Relaxed structures from a DFT study of CF4 adsorbed on amorphous HfO2 with 6.7 OH per nm²

They can include metastable forms and reference structures, such as a clean host or a free molecule. Learned potentials proposed many of the starting structures, and made any amorphous part.

A slab (CF4H14Hf28O63), relaxed in r2SCAN+rVV10 with the first 49 atoms held:
110
Lattice="11.0452 0 0 -0.3012 10.8186 0 0 0 30" pbc="T T F"
H 3.936 6.808 5
O 4.146 7.473 5.655
H 0.503 1.544 6.021
H 2.618 3.776 6.006
O 1.034 0.885 6.479
O 1.971 3.436 6.627
H 6.892 8.544 6.691
O 1.544 9.102 6.869
O 9.528 8.735 7.066
Hf 3.057 7.979 7.209
H 4.377 10.627 7.22
O 2.018 6.307 7.3
O 4.565 9.685 7.311
O 6.901 8.257 7.61
Hf -0.088 9.996 7.559
O 10.165 4.413 7.75
Hf 2.333 1.742 7.914
O 4.261 1.958 7.916
Hf 1.026 4.792 7.981
H 6.879 6.044 7.958
O 9.872 0.572 8.287
O 6.962 5.309 8.578
O 7.571 2.533 8.751
Hf 8.725 8.243 8.782
O 1.72 0.124 8.932
Hf 5.617 9.168 9.042
O 1.548 3.061 9.13
Hf 8.717 4.309 9.109
O 3.958 7.954 9.117
Hf 5.618 2.347 9.356
O 9.403 6.454 9.389
O 10.53 9.066 9.431
O 5.564 0.263 9.567
Hf 8.797 1.012 9.78
O 7.66 9.826 9.836
O 0.983 5.385 9.872
O 5.046 4.194 9.951
O 6.887 7.56 9.973
O 9.74 2.813 10.215
Hf 6.206 5.764 10.69
O 1.466 8.172 10.661
Hf 0.733 10.249 10.7
Hf -0.152 6.857 10.828
Hf 0.517 3.438 10.92
O 7.726 4.499 10.956
O 4.279 2.079 11.061
O 6.846 1.814 11.203
Hf 3.387 7.977 11.179
O 5.192 9.052 11.168
O 9.953 0.165 11.265
O 0.979 1.476 11.338
O 4.174 6.113 11.328
O 2.795 10.176 11.547
Hf 5.155 0.3 11.635
O 10.296 5.038 11.594
Hf 7.383 8.698 11.746
Hf 4.027 4.005 11.767
O 9.405 8.09 11.791
O 2.091 3.871 12.157
O 6.732 6.885 12.467
O 6.691 10.46 12.494
Hf 7.481 3.124 12.61
O 5.774 4.24 12.609
O 0.447 9.902 12.728
O 0.389 6.872 12.916
Hf 10.786 1.062 12.99
O -0.069 3.155 13.22
O 3.02 8.11 13.24
O 8.859 1.727 13.271
O 4.423 0.154 13.527
Hf 10.227 5.15 13.578
O 8.282 4.695 13.8
Hf 10.156 8.591 13.753
O 7.942 8.76 13.837
Hf 2.244 10.081 13.758
H 5.8 4.858 13.925
O 3.211 5.198 14.009
O 1.569 1.224 14.07
O 6.562 1.865 14.102
Hf 7.912 0.128 14.151
Hf 1.865 3.324 14.157
O 3.903 2.855 14.301
Hf 7.418 6.689 14.375
Hf 1.934 6.798 14.372
O 9.629 10.517 14.395
O 9.459 6.833 14.622
O 0.758 5.054 14.806
O 5.886 5.297 14.846
O 0.994 8.615 14.859
Hf 4.927 1.315 15.087
O 3.108 10.669 15.706
O 6.213 10.661 15.686
Hf 4.189 4.663 15.797
O 6.627 7.64 15.95
H 6.115 9.726 15.953
F 9.941 3.249 16.13
O 2.343 3.588 16.244
O 2.963 6.448 16.168
H 6.039 7.134 16.532
H 2.503 10.72 16.451
F 8.437 1.768 16.617
O 5.03 2.787 16.618
H 1.672 4.171 16.618
F 7.996 3.876 16.847
C 8.938 2.957 16.944
H 3.172 6.913 16.981
H 5.344 2.789 17.523
O 4.922 5.516 17.486
H 5.689 5.19 17.96
F 9.384 2.907 18.188

A slab (CF4H14Hf28O63), relaxed in r2SCAN+rVV10 with the first 49 atoms held:
110
Lattice="11.0452 0 0 -0.3012 10.8186 0 0 0 30" pbc="T T F"
H 3.936 6.808 5
O 4.146 7.473 5.655
H 0.503 1.544 6.021
H 2.618 3.776 6.006
O 1.034 0.885 6.479
O 1.971 3.436 6.627
H 6.892 8.544 6.691
O 1.544 9.102 6.869
O 9.528 8.735 7.066
Hf 3.057 7.979 7.209
H 4.377 10.627 7.22
O 2.018 6.307 7.3
O 4.565 9.685 7.311
O 6.901 8.257 7.61
Hf -0.088 9.996 7.559
O 10.165 4.413 7.75
Hf 2.333 1.742 7.914
O 4.261 1.958 7.916
Hf 1.026 4.792 7.981
H 6.879 6.044 7.958
O 9.872 0.572 8.287
O 6.962 5.309 8.578
O 7.571 2.533 8.751
Hf 8.725 8.243 8.782
O 1.72 0.124 8.932
Hf 5.617 9.168 9.042
O 1.548 3.061 9.13
Hf 8.717 4.309 9.109
O 3.958 7.954 9.117
Hf 5.618 2.347 9.356
O 9.403 6.454 9.389
O 10.53 9.066 9.431
O 5.564 0.263 9.567
Hf 8.797 1.012 9.78
O 7.66 9.826 9.836
O 0.983 5.385 9.872
O 5.046 4.194 9.951
O 6.887 7.56 9.973
O 9.74 2.813 10.215
Hf 6.206 5.764 10.69
O 1.466 8.172 10.661
Hf 0.733 10.249 10.7
Hf -0.152 6.857 10.828
Hf 0.517 3.438 10.92
O 7.726 4.499 10.956
O 4.279 2.079 11.061
O 6.846 1.814 11.203
Hf 3.387 7.977 11.179
O 5.192 9.052 11.168
O 9.953 0.165 11.264
O 0.979 1.475 11.338
O 4.175 6.113 11.329
O 2.795 10.175 11.546
Hf 5.155 0.3 11.634
O 10.295 5.039 11.592
Hf 7.382 8.699 11.747
Hf 4.028 4.005 11.767
O 9.404 8.09 11.791
O 2.092 3.871 12.157
O 6.732 6.884 12.468
O 6.69 10.461 12.496
Hf 7.481 3.123 12.61
O 5.774 4.238 12.611
O 0.447 9.901 12.728
O 0.389 6.872 12.916
Hf 10.785 1.061 12.989
O -0.069 3.155 13.216
O 3.02 8.109 13.24
O 8.859 1.726 13.271
O 4.42 0.157 13.525
Hf 10.226 5.15 13.576
O 8.282 4.694 13.8
Hf 10.155 8.59 13.753
O 7.94 8.759 13.837
Hf 2.244 10.08 13.757
H 5.804 4.851 13.931
O 3.211 5.197 14.01
O 1.567 1.224 14.071
O 6.565 1.866 14.109
Hf 7.911 0.126 14.154
Hf 1.864 3.322 14.156
O 3.902 2.854 14.303
Hf 7.416 6.687 14.374
Hf 1.933 6.798 14.372
O 9.629 10.515 14.394
O 9.457 6.832 14.621
O 0.756 5.052 14.806
O 5.888 5.292 14.851
O 0.993 8.614 14.859
Hf 4.926 1.312 15.088
O 3.106 10.666 15.705
O 6.203 10.651 15.679
Hf 4.186 4.661 15.799
O 6.62 7.643 15.945
H 6.105 9.715 15.942
F 9.984 3.146 16.071
O 2.34 3.587 16.244
O 2.96 6.446 16.169
H 6.035 7.134 16.527
H 2.503 10.714 16.451
F 8.541 1.614 16.581
O 5.024 2.783 16.62
H 1.67 4.172 16.616
F 8.031 3.705 16.816
C 9.006 2.821 16.901
H 3.168 6.911 16.983
H 5.35 2.787 17.52
O 4.915 5.513 17.489
H 5.678 5.185 17.968
F 9.471 2.785 18.137

A slab (CF4H14Hf28O63), relaxed in r2SCAN+rVV10 with the first 49 atoms held:
110
Lattice="11.0452 0 0 -0.3012 10.8186 0 0 0 30" pbc="T T F"
H 3.936 6.808 5
O 4.146 7.473 5.655
H 0.503 1.544 6.021
H 2.618 3.776 6.006
O 1.034 0.885 6.479
O 1.971 3.436 6.627
H 6.892 8.544 6.691
O 1.544 9.102 6.869
O 9.528 8.735 7.066
Hf 3.057 7.979 7.209
H 4.377 10.627 7.22
O 2.018 6.307 7.3
O 4.565 9.685 7.311
O 6.901 8.257 7.61
Hf -0.088 9.996 7.559
O 10.165 4.413 7.75
Hf 2.333 1.742 7.914
O 4.261 1.958 7.916
Hf 1.026 4.792 7.981
H 6.879 6.044 7.958
O 9.872 0.572 8.287
O 6.962 5.309 8.578
O 7.571 2.533 8.751
Hf 8.725 8.243 8.782
O 1.72 0.124 8.932
Hf 5.617 9.168 9.042
O 1.548 3.061 9.13
Hf 8.717 4.309 9.109
O 3.958 7.954 9.117
Hf 5.618 2.347 9.356
O 9.403 6.454 9.389
O 10.53 9.066 9.431
O 5.564 0.263 9.567
Hf 8.797 1.012 9.78
O 7.66 9.826 9.836
O 0.983 5.385 9.872
O 5.046 4.194 9.951
O 6.887 7.56 9.973
O 9.74 2.813 10.215
Hf 6.206 5.764 10.69
O 1.466 8.172 10.661
Hf 0.733 10.249 10.7
Hf -0.152 6.857 10.828
Hf 0.517 3.438 10.92
O 7.726 4.499 10.956
O 4.279 2.079 11.061
O 6.846 1.814 11.203
Hf 3.387 7.977 11.179
O 5.192 9.052 11.168
O 9.959 0.164 11.262
O 0.981 1.478 11.339
O 4.172 6.113 11.329
Hf 5.155 0.3 11.635
O 10.297 5.037 11.594
O 2.797 10.177 11.55
Hf 7.383 8.696 11.745
Hf 4.026 4.003 11.767
O 9.407 8.092 11.79
O 2.088 3.874 12.162
O 6.731 6.885 12.467
O 6.691 10.459 12.486
Hf 7.481 3.126 12.608
O 5.774 4.244 12.606
O 0.452 9.905 12.728
O 0.395 6.867 12.916
Hf 10.791 1.063 12.99
O -0.07 3.154 13.23
O 3.016 8.108 13.244
O 8.861 1.725 13.26
O 4.435 0.145 13.533
Hf 10.226 5.15 13.578
Hf 10.157 8.597 13.75
O 8.281 4.7 13.798
O 7.939 8.763 13.836
Hf 2.25 10.083 13.761
H 5.794 4.869 13.919
O 3.199 5.202 14.019
Hf 7.913 0.129 14.14
O 1.574 1.225 14.07
O 6.563 1.864 14.088
Hf 1.863 3.328 14.163
O 3.906 2.861 14.289
Hf 7.424 6.689 14.376
Hf 1.926 6.801 14.378
O 9.629 10.52 14.392
O 9.463 6.84 14.604
O 0.743 5.045 14.827
O 5.879 5.311 14.839
O 0.991 8.62 14.861
Hf 4.928 1.33 15.082
O 3.116 10.682 15.71
O 6.25 10.712 15.716
Hf 4.19 4.677 15.803
O 6.68 7.617 15.984
H 6.155 9.79 16.018
O 2.368 3.57 16.243
O 2.95 6.451 16.177
H 2.511 10.744 16.454
O 5.059 2.811 16.603
H 6.082 7.116 16.56
H 1.697 4.116 16.667
F 9.245 4.85 16.778
H 3.156 6.916 16.991
F 10.551 6.483 17.363
H 5.481 2.818 17.463
O 4.919 5.538 17.487
C 10.034 5.332 17.73
F -0.034 4.458 17.964
H 5.66 5.204 17.996
F 9.325 5.491 18.838

A slab (CF4H14Hf28O63), relaxed in r2SCAN+rVV10 with the first 49 atoms held:
110
Lattice="11.0452 0 0 -0.3012 10.8186 0 0 0 30" pbc="T T F"
H 3.936 6.808 5
O 4.146 7.473 5.655
H 0.503 1.544 6.021
H 2.618 3.776 6.006
O 1.034 0.885 6.479
O 1.971 3.436 6.627
H 6.892 8.544 6.691
O 1.544 9.102 6.869
O 9.528 8.735 7.066
Hf 3.057 7.979 7.209
H 4.377 10.627 7.22
O 2.018 6.307 7.3
O 4.565 9.685 7.311
O 6.901 8.257 7.61
Hf -0.088 9.996 7.559
O 10.165 4.413 7.75
Hf 2.333 1.742 7.914
O 4.261 1.958 7.916
Hf 1.026 4.792 7.981
H 6.879 6.044 7.958
O 9.872 0.572 8.287
O 6.962 5.309 8.578
O 7.571 2.533 8.751
Hf 8.725 8.243 8.782
O 1.72 0.124 8.932
Hf 5.617 9.168 9.042
O 1.548 3.061 9.13
Hf 8.717 4.309 9.109
O 3.958 7.954 9.117
Hf 5.618 2.347 9.356
O 9.403 6.454 9.389
O 10.53 9.066 9.431
O 5.564 0.263 9.567
Hf 8.797 1.012 9.78
O 7.66 9.826 9.836
O 0.983 5.385 9.872
O 5.046 4.194 9.951
O 6.887 7.56 9.973
O 9.74 2.813 10.215
Hf 6.206 5.764 10.69
O 1.466 8.172 10.661
Hf 0.733 10.249 10.7
Hf -0.152 6.857 10.828
Hf 0.517 3.438 10.92
O 7.726 4.499 10.956
O 4.279 2.079 11.061
O 6.846 1.814 11.203
Hf 3.387 7.977 11.179
O 5.192 9.052 11.168
O 9.953 0.165 11.264
O 0.979 1.476 11.338
O 4.174 6.113 11.329
O 2.795 10.176 11.546
Hf 5.155 0.3 11.634
O 10.296 5.039 11.592
Hf 7.383 8.699 11.747
Hf 4.028 4.005 11.767
O 9.404 8.091 11.791
O 2.091 3.872 12.157
O 6.732 6.885 12.468
O 6.69 10.461 12.496
Hf 7.481 3.124 12.61
O 5.775 4.24 12.61
O 0.447 9.902 12.728
O 0.389 6.872 12.916
Hf 10.786 1.062 12.989
O -0.069 3.155 13.217
O 3.02 8.11 13.24
O 8.859 1.727 13.271
O 4.421 0.156 13.526
Hf 10.227 5.151 13.577
O 8.282 4.695 13.799
Hf 10.155 8.591 13.753
O 7.941 8.76 13.837
Hf 2.244 10.081 13.757
H 5.803 4.855 13.927
O 3.211 5.199 14.009
O 1.568 1.225 14.07
O 6.564 1.867 14.106
Hf 7.911 0.128 14.153
Hf 1.864 3.324 14.155
O 3.903 2.856 14.298
Hf 7.417 6.689 14.375
Hf 1.933 6.799 14.372
O 9.629 10.516 14.394
O 9.458 6.832 14.622
O 0.757 5.053 14.806
O 5.887 5.294 14.848
O 0.994 8.615 14.859
Hf 4.926 1.315 15.086
O 3.106 10.671 15.706
O 6.205 10.656 15.681
Hf 4.187 4.663 15.797
O 6.623 7.641 15.947
H 6.107 9.72 15.945
F 9.964 3.203 16.101
O 2.342 3.587 16.242
O 2.961 6.447 16.168
H 2.5 10.723 16.45
H 6.037 7.135 16.53
F 8.506 1.677 16.586
O 5.024 2.786 16.618
H 1.671 4.17 16.616
F 7.998 3.77 16.805
C 8.967 2.882 16.912
H 3.169 6.912 16.982
H 5.332 2.788 17.525
O 4.919 5.515 17.486
H 5.685 5.187 17.96
F 9.408 2.85 18.158
